Relaxed point defects in PCuAg2S4 (I-42m)

Each is one defect in a periodic cell, named by the atoms that it adds and removes. Nearby atoms may have rearranged, and its site needn't be the most stable one. Unless it was free, the lattice is the bulk crystal's, which may come from another functional.

Cu in place of one S atom (Ag24Cu13P12S47, charge -1), loosely relaxed in r2SCAN:
96
Lattice="0 10.3998 0 10.3998 5.1999 0 2.5999 -2.5999 -17.7247" pbc="T T T"
P 2.62 2.508 -17.689
P 7.864 2.687 -17.667
Cu 5.122 5.245 -17.696
P 7.803 7.771 -17.713
Cu 10.409 10.298 -17.701
Cu 5.509 0.094 -17.512
Cu 3.244 -0.588 -16.868
S 11.708 11.811 -16.628
S 3.682 3.811 -16.51
S 9.071 3.922 -16.526
S 11.948 6.312 -16.543
S 6.533 6.656 -16.49
S 9.091 8.852 -16.498
S 6.763 1.549 -16.364
Ag 5.227 8.65 -15.602
Ag 4.967 2.494 -14.841
Ag 7.751 5.221 -14.754
Ag 10.652 7.603 -14.782
Ag 7.758 10.158 -14.775
Ag 10.498 2.593 -14.744
Ag 2.522 5.582 -14.714
Ag 3.454 -0.196 -14.405
S 8.956 11.799 -13.097
S 6.557 3.775 -13.022
S 11.907 3.88 -13.05
S 9.024 6.604 -13.03
S 3.906 6.726 -12.999
S 6.529 8.861 -13.025
S 11.838 9.044 -13.037
S 3.904 1.568 -12.771
P 7.799 2.599 -11.862
Cu 10.448 5.214 -11.856
Cu 10.376 10.418 -11.891
Cu 5.19 5.205 -11.778
P 2.63 7.819 -11.829
P 7.807 7.781 -11.826
Cu 5.25 10.313 -11.752
P 2.583 2.706 -11.718
S 9.032 3.781 -10.677
S 11.741 11.865 -10.681
S 6.663 1.391 -10.604
S 6.657 6.569 -10.585
S 11.77 6.668 -10.575
S 9.011 9.002 -10.65
S 3.72 3.939 -10.494
S 3.764 9.005 -10.547
Ag 5.215 2.62 -8.951
Ag 7.851 5.107 -8.888
Ag 5.246 7.783 -8.895
Ag 7.852 10.347 -8.86
Ag 10.347 12.989 -8.851
Ag 2.533 0.031 -8.843
Ag 2.417 5.352 -8.828
Ag 10.292 7.795 -8.836
S 4.027 1.201 -7.154
S 3.982 6.422 -7.151
S 1.142 4.003 -7.127
S 6.334 4.019 -7.141
S 9.163 6.347 -7.11
S 1.159 9.189 -7.115
S 6.369 9.219 -7.117
S 9.183 11.578 -7.083
Cu 2.564 2.56 -5.988
Cu 7.764 7.785 -5.953
Cu 7.733 2.605 -5.944
P 5.139 5.21 -5.941
P 10.369 5.174 -5.893
Cu 2.555 7.769 -5.924
P 5.174 10.406 -5.907
P 10.375 10.38 -5.883
S 3.914 4.009 -4.771
S 1.189 1.18 -4.736
S 9.17 3.956 -4.73
S 1.205 6.339 -4.676
S 6.329 6.408 -4.749
S 3.95 9.22 -4.728
S 9.175 9.158 -4.718
S 6.365 11.608 -4.703
Ag 7.507 4.99 -3.063
Ag 5.144 2.712 -2.994
Ag 5.081 7.764 -2.954
Ag 10.403 7.807 -2.951
Ag 7.792 10.388 -2.975
Ag 10.466 13.026 -2.95
Ag 2.585 10.391 -2.902
Ag 2.575 5.043 -2.84
S 8.959 6.319 -1.5
S 1.128 9.249 -1.205
S 6.343 9.193 -1.238
S 9.253 11.465 -1.202
S 6.337 3.937 -1.117
S 3.953 6.404 -1.142
S 4.018 11.635 -1.146
S 1.275 3.773 -1.039
P 10.25 5.362 -0.102
Cu 7.791 7.782 -0.15

Cu in place of one P atom (Ag24Cu13P11S48, charge -4), relaxed in r2SCAN:
96
Lattice="0 10.3998 0 10.3998 5.1999 0 2.5999 -2.5999 -17.7247" pbc="T T T"
Cu 5.191 -0.003 -17.712
P 2.597 7.8 -17.674
P 7.812 7.797 -17.723
Cu 10.411 10.399 -17.702
S 3.794 3.794 -16.58
S 11.809 6.609 -16.582
S 3.792 -1.391 -16.508
S 6.587 1.409 -16.518
S 8.975 3.798 -16.548
S 6.612 6.606 -16.54
S 9.011 8.989 -16.515
S 11.803 11.798 -16.501
Ag 2.483 0.08 -14.751
Ag 10.355 2.73 -14.763
Ag 2.718 5.117 -14.759
Ag 5.218 7.679 -14.756
Ag 5.148 2.619 -14.748
Ag 7.799 5.204 -14.737
Ag 10.448 7.773 -14.749
Ag 7.8 10.397 -14.734
S 11.641 3.97 -13.157
S 3.941 6.423 -13.153
S 3.829 1.404 -12.968
S 6.647 3.757 -13.001
S 8.948 6.645 -13
S 11.777 8.98 -12.973
S 6.544 9.052 -12.984
S 9.053 11.748 -12.979
Cu 5.215 5.144 -11.873
Cu 10.388 5.259 -11.869
Cu 2.59 7.797 -11.932
P 2.602 2.595 -11.799
P 7.885 2.599 -11.813
P 7.709 7.799 -11.813
Cu 5.198 10.411 -11.661
Cu 10.396 10.363 -11.681
S 6.653 1.442 -10.602
S 3.807 3.785 -10.609
S 9.049 3.827 -10.617
S 6.537 6.584 -10.617
S 11.802 6.605 -10.604
S 8.942 8.95 -10.6
S 3.848 9.073 -10.53
S 11.743 11.703 -10.542
Ag 5.179 2.582 -8.888
Ag 7.786 5.203 -8.918
Ag 2.559 5.256 -8.863
Ag 10.425 7.819 -8.886
Ag 5.128 7.898 -8.855
Ag 7.806 10.407 -8.885
Ag 10.469 12.914 -8.89
Ag 2.672 -0.048 -8.848
S 4.029 1.21 -7.081
S 1.178 4.001 -7.083
S 6.397 4.008 -7.127
S 4.035 6.375 -7.135
S 9.206 6.388 -7.135
S 1.161 9.223 -7.15
S 6.412 9.236 -7.081
S 9.205 11.567 -7.092
Cu 2.601 7.806 -5.983
Cu 2.584 2.588 -5.914
P 5.207 5.198 -5.907
P 10.389 5.19 -5.918
Cu 7.816 7.789 -5.934
P 5.213 10.414 -5.891
P 10.39 10.386 -5.888
Cu 7.789 12.983 -5.944
S 1.205 1.181 -4.706
S 3.991 3.996 -4.712
S 9.173 3.992 -4.722
S 1.208 6.421 -4.731
S 6.419 6.406 -4.707
S 3.985 9.193 -4.732
S 9.192 9.167 -4.679
S 6.409 11.619 -4.681
Ag 2.578 5.213 -2.981
Ag 5.192 7.82 -2.965
Ag 7.817 10.404 -2.96
Ag 10.422 13.031 -2.964
Ag 5.191 2.623 -2.942
Ag 7.8 5.193 -2.944
Ag 10.41 7.754 -2.941
Ag 2.62 10.38 -2.945
S 1.216 3.978 -1.243
S 6.399 3.99 -1.189
S 3.98 6.403 -1.236
S 9.191 6.384 -1.189
S 1.201 9.213 -1.19
S 6.417 9.202 -1.226
S 4.001 11.608 -1.196
S 9.194 11.636 -1.239
P 5.18 5.203 -0.004
Cu 2.606 7.805 -0.033
Cu 7.791 7.797 -0.03
P 10.401 10.401 -0.049

Cu in place of one P atom (Ag24Cu13P11S48, charge -3, atomic moments summing to 0.8 μB), loosely relaxed in r2SCAN:
96
Lattice="0 10.3998 0 10.3998 5.1999 0 2.5999 -2.5999 -17.7247" pbc="T T T"
Cu 5.181 -0.004 -17.701
P 2.597 7.802 -17.673
Cu 10.419 10.401 -17.693
S 3.801 3.788 -16.594
S 8.964 3.805 -16.558
S 6.627 6.599 -16.555
S 11.802 6.614 -16.597
S 3.785 -1.392 -16.499
S 6.589 1.411 -16.52
S 9.012 8.986 -16.517
S 11.812 11.797 -16.495
Ag 2.436 0.071 -14.754
Ag 10.376 2.765 -14.781
Ag 2.769 5.127 -14.758
Ag 5.205 7.64 -14.777
Ag 5.138 2.618 -14.743
Ag 7.799 5.204 -14.724
Ag 10.46 7.773 -14.742
Ag 7.804 10.4 -14.728
S 11.641 3.963 -13.131
S 3.949 6.433 -13.129
S 3.809 1.39 -12.983
S 6.639 3.752 -12.996
S 8.96 6.647 -12.995
S 6.538 9.034 -13.002
S 11.793 9.004 -12.984
S 9.064 11.766 -12.994
Cu 5.223 5.151 -11.854
Cu 2.589 7.792 -11.917
P 2.602 2.598 -11.805
P 7.869 2.582 -11.816
Cu 10.381 5.252 -11.847
P 7.729 7.815 -11.817
Cu 5.187 10.393 -11.677
Cu 10.415 10.387 -11.678
S 6.634 1.417 -10.606
S 3.802 3.786 -10.609
S 9.033 3.803 -10.618
S 6.558 6.607 -10.618
S 11.806 6.609 -10.605
S 8.964 8.975 -10.605
S 3.835 9.058 -10.519
S 11.757 11.725 -10.512
Ag 5.176 2.589 -8.887
Ag 7.788 5.203 -8.923
Ag 10.428 7.807 -8.888
Ag 7.805 10.403 -8.881
Ag 10.458 12.903 -8.859
Ag 2.676 -0.053 -8.84
Ag 2.558 5.259 -8.845
Ag 5.132 7.912 -8.841
S 4.029 1.207 -7.084
S 1.175 3.998 -7.087
S 6.395 4.015 -7.128
S 4.04 6.377 -7.13
S 9.21 6.383 -7.136
S 1.158 9.227 -7.146
S 6.413 9.234 -7.077
S 9.194 11.564 -7.086
Cu 2.597 7.804 -5.984
Cu 2.586 2.588 -5.922
Cu 7.78 2.59 -5.943
P 5.208 5.2 -5.907
P 10.388 5.19 -5.914
Cu 7.814 7.778 -5.939
P 5.21 10.412 -5.89
P 10.391 10.386 -5.892
S 1.207 1.18 -4.711
S 3.99 3.996 -4.719
S 9.171 3.99 -4.724
S 1.205 6.42 -4.736
S 6.417 6.405 -4.705
S 3.983 9.191 -4.733
S 9.198 9.168 -4.694
S 6.401 11.617 -4.684
Ag 2.572 5.207 -2.988
Ag 5.187 7.819 -2.963
Ag 7.823 10.402 -2.969
Ag 10.422 13.037 -2.968
Ag 5.185 2.631 -2.945
Ag 7.799 5.191 -2.946
Ag 10.412 7.744 -2.948
Ag 2.625 10.38 -2.946
S 1.206 3.982 -1.242
S 6.398 3.991 -1.185
S 3.984 6.387 -1.236
S 9.194 6.378 -1.188
S 1.197 9.222 -1.191
S 6.407 9.217 -1.23
S 4.004 11.611 -1.192
S 9.202 11.629 -1.238
P 10.401 10.401 -0.052
P 5.181 5.198 -0.006
Cu 2.61 7.809 -0.043
Cu 7.781 7.796 -0.041
P 5.213 10.405 -0.002

P in place of one Ag atom (Ag23Cu12P13S48, charge +2), loosely relaxed in r2SCAN:
96
Lattice="0 10.3998 0 10.3998 5.1999 0 2.5999 -2.5999 -17.7247" pbc="T T T"
P 2.608 2.603 -17.705
P 12.993 2.601 -17.722
P 7.802 7.806 -17.721
S 8.988 3.821 -16.563
S 3.821 -1.413 -16.54
S 6.6 1.398 -16.55
S 3.838 3.791 -16.525
S 6.597 6.605 -16.534
S 11.795 6.609 -16.52
S 9 9.003 -16.524
S 11.769 11.826 -16.521
Ag 2.604 -0.03 -14.799
Ag 10.23 2.548 -14.791
Ag 5.33 2.658 -14.782
Ag 2.601 5.2 -14.84
Ag 7.803 5.186 -14.773
Ag 5.205 7.792 -14.76
Ag 10.351 7.78 -14.765
Ag 7.809 10.442 -14.773
S 3.843 1.439 -13.1
S 11.747 3.746 -13.096
S 6.627 3.824 -12.956
S 3.801 6.56 -13.005
S 8.991 6.595 -12.969
S 6.63 8.982 -12.996
S 11.799 9.019 -13.013
S 8.985 11.77 -12.948
Cu 5.295 0.093 -11.869
P 2.709 2.685 -11.928
P 2.495 7.707 -11.928
P 7.803 2.597 -11.76
Cu 10.332 5.089 -11.827
P 7.804 7.796 -11.765
Cu 5.239 5.212 -11.733
Cu 10.381 10.369 -11.738
S 11.825 6.463 -10.732
S 3.792 9.144 -10.743
S 6.604 1.422 -10.556
S 3.811 3.778 -10.591
S 11.795 11.815 -10.59
S 8.992 3.767 -10.541
S 6.556 6.676 -10.534
S 9.043 8.929 -10.536
P 2.606 -0.01 -9.553
Ag 10.458 7.569 -8.865
Ag 5.137 8.043 -8.867
Ag 5.051 2.441 -8.787
Ag 2.595 5.196 -8.827
Ag 7.751 5.218 -8.835
Ag 7.839 10.385 -8.839
Ag 10.555 13.143 -8.784
S 4.051 6.411 -7.152
S 1.152 3.982 -7.141
S 6.351 3.972 -7.136
S 9.21 6.343 -7.065
S 6.39 9.257 -7.067
S 9.254 11.617 -7.141
S 3.954 1.122 -6.997
S 1.24 9.281 -6.999
Cu 7.792 7.786 -5.953
Cu 2.546 2.597 -5.924
P 5.204 5.19 -5.92
Cu 2.649 7.793 -5.948
P 10.393 10.402 -5.916
Cu 7.801 12.983 -5.947
P 10.387 5.168 -5.815
P 5.21 10.431 -5.819
S 3.967 4.013 -4.745
S 9.127 3.998 -4.659
S 1.229 6.389 -4.75
S 6.396 6.398 -4.739
S 4.005 9.193 -4.664
S 9.184 9.201 -4.746
S 6.462 11.596 -4.65
S 1.19 1.196 -4.647
Ag 5.19 2.633 -2.989
Ag 2.585 5.194 -2.952
Ag 10.391 7.833 -2.951
Ag 10.409 12.979 -2.992
Ag 7.731 5.231 -2.931
Ag 5.204 7.804 -2.941
Ag 2.605 10.378 -2.918
Ag 7.879 10.381 -2.919
S 1.19 4.008 -1.185
S 6.386 3.999 -1.196
S 3.996 6.391 -1.21
S 9.209 6.392 -1.199
S 1.174 9.194 -1.192
S 6.403 9.217 -1.192
S 4.018 11.601 -1.202
S 9.228 11.609 -1.176
Cu 2.601 2.594 -0.026
P 5.193 5.203 -0.015
Cu 2.603 7.802 -0.016
Cu 7.816 7.812 -0.033
Cu 7.801 13.001 0.001

P in place of one Ag atom (Ag23Cu12P13S48, charge +1, atomic moments summing to 0.8 μB), loosely relaxed in r2SCAN:
96
Lattice="0 10.3998 0 10.3998 5.1999 0 2.5999 -2.5999 -17.7247" pbc="T T T"
P 2.608 2.606 -17.703
Cu 10.402 10.403 -17.707
S 6.6 1.39 -16.55
S 8.984 3.823 -16.561
S 3.815 -1.409 -16.534
S 3.833 3.792 -16.518
S 6.597 6.601 -16.539
S 11.799 6.61 -16.512
S 8.997 9.005 -16.52
S 11.776 11.827 -16.514
Ag 2.605 -0.023 -14.788
Ag 10.212 2.539 -14.801
Ag 5.353 2.665 -14.788
Ag 2.601 5.201 -14.834
Ag 7.794 5.19 -14.775
Ag 5.211 7.79 -14.771
Ag 10.356 7.783 -14.769
Ag 7.817 10.443 -14.772
S 3.85 1.447 -13.102
S 11.749 3.73 -13.109
S 3.813 6.549 -13.016
S 8.984 6.59 -12.978
S 6.629 8.993 -12.998
S 11.792 9.031 -13.022
S 6.63 3.826 -12.948
S 8.985 11.769 -12.938
Cu 5.304 0.106 -11.865
P 2.701 2.692 -11.939
Cu 10.324 5.067 -11.857
P 2.504 7.694 -11.94
P 7.803 2.597 -11.755
P 7.802 7.797 -11.775
Cu 5.243 5.212 -11.728
Cu 10.378 10.367 -11.731
S 11.843 6.451 -10.764
S 3.762 9.146 -10.771
S 3.807 3.774 -10.596
S 11.799 11.817 -10.594
S 6.61 1.426 -10.539
S 8.991 3.769 -10.535
S 6.562 6.679 -10.532
S 9.038 8.922 -10.533
P 2.601 -0.012 -9.549
Ag 10.469 7.545 -8.876
Ag 5.126 8.066 -8.878
Ag 5.036 2.432 -8.776
Ag 2.598 5.193 -8.826
Ag 7.754 5.22 -8.825
Ag 7.837 10.379 -8.825
Ag 10.571 13.16 -8.776
S 1.155 3.972 -7.151
S 4.048 6.42 -7.16
S 6.345 3.967 -7.138
S 9.212 6.349 -7.068
S 6.387 9.249 -7.067
S 9.257 11.627 -7.147
S 3.945 1.113 -6.98
S 1.249 9.294 -6.983
Cu 7.79 7.783 -5.953
Cu 2.543 2.595 -5.914
P 5.198 5.195 -5.925
Cu 2.65 7.794 -5.941
P 10.398 10.399 -5.928
Cu 7.798 12.982 -5.948
P 10.386 5.168 -5.81
P 5.208 10.431 -5.814
S 1.223 6.386 -4.752
S 9.188 9.202 -4.754
S 3.969 4.017 -4.745
S 9.128 3.99 -4.659
S 6.393 6.396 -4.742
S 4.021 9.181 -4.653
S 1.171 1.209 -4.635
S 6.462 11.602 -4.65
Ag 5.189 2.633 -2.99
Ag 2.582 5.194 -2.954
Ag 10.406 12.973 -2.99
Ag 7.732 5.226 -2.932
Ag 5.226 7.791 -2.93
Ag 10.375 7.855 -2.939
Ag 2.604 10.38 -2.93
Ag 7.886 10.385 -2.924
S 1.192 4.01 -1.181
S 6.386 3.993 -1.191
S 3.996 6.391 -1.209
S 9.203 6.396 -1.195
S 1.173 9.194 -1.192
S 6.411 9.221 -1.191
S 4.017 11.602 -1.203
S 9.226 11.615 -1.168
Cu 2.596 2.593 -0.024
P 5.193 5.2 -0.014
P 10.393 5.202 0.001
Cu 2.598 7.801 -0.018
Cu 7.818 7.813 -0.024
P 5.203 10.406 -0.001

P in place of one Cu atom (Ag24Cu11P13S48, charge +2), loosely relaxed in r2SCAN:
96
Lattice="0 10.3998 0 10.3998 5.1999 0 2.5999 -2.5999 -17.7247" pbc="T T T"
Cu 10.454 10.267 -17.658
P 7.939 2.429 -17.608
P 12.822 2.728 -17.614
Cu 10.266 5.243 -17.62
S 4.153 4.111 -16.677
S 6.438 6.468 -16.671
S 3.746 -1.355 -16.479
S 6.604 1.306 -16.494
S 11.831 6.661 -16.542
S 8.907 8.868 -16.514
S 11.767 11.776 -16.452
S 8.972 3.761 -16.399
Ag 5.345 2.798 -14.808
Ag 2.907 5.324 -14.789
Ag 5.127 7.654 -14.772
Ag 2.651 0.082 -14.692
Ag 10.42 2.573 -14.676
Ag 7.565 5.206 -14.731
Ag 10.446 7.81 -14.683
Ag 7.749 10.381 -14.682
S 3.891 1.496 -13.054
S 8.951 6.57 -13.071
S 11.909 9.088 -13.098
S 11.827 3.821 -13.004
S 6.546 8.947 -13.022
S 8.993 11.788 -12.986
S 6.584 3.813 -12.878
S 3.848 6.617 -12.87
Cu 10.36 5.2 -11.86
Cu 10.466 10.398 -11.858
Cu 5.208 0.02 -11.809
P 2.63 2.639 -11.85
P 7.821 2.579 -11.762
P 2.601 7.844 -11.761
P 7.802 7.791 -11.824
Cu 5.219 5.208 -11.627
S 11.78 6.643 -10.715
S 9.048 8.976 -10.681
S 6.646 1.361 -10.571
S 3.771 3.781 -10.557
S 9.033 3.773 -10.589
S 3.771 9.074 -10.578
S 11.789 11.842 -10.596
S 6.656 6.64 -10.544
Ag 2.502 0.1 -8.876
Ag 5.231 2.557 -8.873
Ag 2.554 5.236 -8.856
Ag 10.426 7.784 -8.872
Ag 5.177 7.867 -8.876
Ag 7.892 10.324 -8.866
Ag 7.843 5.152 -8.846
Ag 10.386 12.974 -8.81
S 4.007 1.189 -7.127
S 1.185 4.014 -7.111
S 6.366 4.016 -7.123
S 4.023 6.399 -7.132
S 9.219 6.391 -7.116
S 1.191 9.22 -7.118
S 6.386 9.222 -7.103
S 9.192 11.571 -7.083
Cu 2.606 2.596 -5.955
Cu 2.589 7.776 -5.957
Cu 7.781 2.62 -5.945
P 5.19 5.208 -5.914
P 10.399 5.195 -5.908
Cu 7.798 7.793 -5.943
P 5.184 10.406 -5.909
P 10.4 10.39 -5.891
S 1.22 1.199 -4.727
S 3.962 4.021 -4.724
S 9.191 3.99 -4.716
S 1.206 6.408 -4.709
S 6.417 6.391 -4.715
S 3.963 9.192 -4.737
S 9.213 9.158 -4.703
S 6.373 11.635 -4.721
Ag 7.727 10.342 -3.062
Ag 5.224 2.714 -2.98
Ag 7.804 5.185 -2.954
Ag 10.318 7.624 -2.966
Ag 5.164 7.793 -3.021
Ag 2.558 10.34 -2.971
Ag 10.455 13.043 -2.951
Ag 2.624 5.267 -2.94
S 1.185 3.938 -1.293
S 3.981 11.608 -1.268
S 9.162 11.558 -1.286
S 4.201 6.219 -1.15
S 6.376 9.167 -1.241
S 6.52 3.876 -1.116
S 9.029 6.499 -1.107
S 1.01 9.388 -1.141
P 2.653 7.807 -0.386
P 10.315 10.288 -0.193
P 5.194 10.423 -0.131
Cu 2.565 2.58 -0.029

P in place of one Cu atom (Ag24Cu11P13S48, charge +1, atomic moments summing to 0.7 μB), loosely relaxed in r2SCAN:
96
Lattice="0 10.3998 0 10.3998 5.1999 0 2.5999 -2.5999 -17.7247" pbc="T T T"
P 7.878 2.382 -17.694
P 12.791 2.706 -17.662
Cu 10.432 10.222 -17.684
S 6.547 1.254 -16.561
S 11.593 6.436 -16.601
S 6.592 6.665 -16.552
S 3.66 -1.36 -16.483
S 8.98 8.893 -16.484
S 11.712 11.76 -16.512
S 8.929 3.669 -16.448
S 4.432 4.403 -16.432
Ag 5.519 2.678 -14.788
Ag 2.808 5.523 -14.787
Ag 5.061 7.817 -14.752
Ag 2.516 0.213 -14.71
Ag 10.442 2.553 -14.675
Ag 7.721 5.147 -14.741
Ag 10.668 7.686 -14.671
Ag 7.742 10.417 -14.733
S 3.901 1.502 -13.067
S 8.984 6.619 -13.075
S 11.94 9.123 -13.091
S 11.837 3.833 -13
S 6.581 8.99 -13.006
S 8.996 11.787 -12.977
S 6.626 3.832 -12.876
S 3.87 6.658 -12.852
P 2.661 2.666 -11.858
Cu 10.381 5.229 -11.861
Cu 5.213 0.044 -11.803
P 7.843 2.598 -11.753
P 7.825 7.815 -11.825
P 2.613 7.868 -11.75
Cu 10.473 10.403 -11.844
Cu 5.246 5.226 -11.647
S 11.808 6.674 -10.721
S 9.069 8.984 -10.659
S 6.652 1.388 -10.567
S 3.807 3.802 -10.566
S 9.059 3.792 -10.584
S 6.674 6.655 -10.551
S 3.772 9.104 -10.563
S 11.808 11.848 -10.592
Ag 2.49 0.134 -8.869
Ag 5.234 2.571 -8.862
Ag 7.824 5.147 -8.852
Ag 2.571 5.231 -8.857
Ag 10.423 7.758 -8.867
Ag 5.177 7.866 -8.891
Ag 7.871 10.319 -8.878
Ag 10.393 12.959 -8.812
S 4.008 1.196 -7.121
S 1.183 4.009 -7.129
S 6.378 4.002 -7.108
S 4.033 6.395 -7.142
S 9.212 6.368 -7.117
S 1.196 9.221 -7.134
S 6.382 9.213 -7.116
S 9.192 11.559 -7.109
Cu 2.599 2.604 -5.951
Cu 2.585 7.771 -5.977
Cu 7.787 7.776 -5.952
Cu 7.8 2.595 -5.941
P 5.185 5.195 -5.912
P 10.401 5.179 -5.905
P 5.186 10.399 -5.915
P 10.393 10.381 -5.907
S 3.962 9.184 -4.752
S 1.204 1.198 -4.732
S 9.234 3.945 -4.711
S 3.942 4.042 -4.718
S 1.203 6.401 -4.733
S 6.415 6.376 -4.719
S 9.195 9.161 -4.735
S 6.378 11.61 -4.727
Ag 5.167 2.654 -3.015
Ag 7.754 5.081 -2.997
Ag 10.304 7.656 -2.978
Ag 5.132 7.752 -3.032
Ag 7.755 10.35 -3.037
Ag 2.591 10.374 -2.991
Ag 2.499 5.243 -2.892
Ag 10.465 12.937 -2.881
S 1.109 3.879 -1.271
S 6.313 9.178 -1.272
S 9.142 11.495 -1.257
S 6.484 3.814 -1.155
S 4.169 6.192 -1.191
S 8.987 6.43 -1.186
S 1.025 9.401 -1.159
S 3.963 11.611 -1.243
P 2.749 7.988 -0.193
P 5.231 10.474 -0.093
Cu 2.48 2.536 -0.042
Cu 7.53 7.717 -0.015
P 10.256 10.22 -0.044
